Relaxed structures from a DFT study of gaseous Pd(allyl); name: (allyl)palladium

They can include metastable forms and fragments. An ion may have rearranged or come apart. Learned potentials proposed many of the starting structures.

The neutral form of Pd(allyl) (3 C, 5 H and 1 Pd atoms, doublet), relaxed in ωB97X-D3(BJ):
9
pbc="F F F"
Pd -1.182 -1.248 -0.426
C -0.593 0.344 1.051
C 0.475 -0.129 0.262
C 0.529 0.03 -1.138
H -1.195 1.182 0.711
H -0.606 0.139 2.114
H 1.226 -0.757 0.737
H -0.002 0.848 -1.616
H 1.347 -0.408 -1.695

The cation of Pd(allyl) (3 C, 5 H and 1 Pd atoms, charge +1, singlet), relaxed in ωB97X-D3(BJ):
9
pbc="F F F"
Pd -0.086 -1.176 1.169
C 0.922 -0.511 -0.563
C 0.295 0.596 0.039
C -1.088 0.434 0.237
H 0.404 -1.083 -1.33
H 2.002 -0.616 -0.525
H 0.862 1.366 0.552
H -1.623 1.089 0.918
H -1.688 -0.1 -0.497

The anion of Pd(allyl) (3 C, 5 H and 1 Pd atoms, charge -1, singlet), relaxed in ωB97X-D3(BJ):
9
pbc="F F F"
Pd 1.943 -1.362 -1.083
C -1.24 -0.156 0.762
C -0.427 0.094 -0.284
C 1.026 0.28 -0.285
H -0.842 -0.283 1.767
H -2.308 -0.303 0.628
H -0.904 0.178 -1.263
H 1.423 0.463 0.721
H 1.329 1.087 -0.964
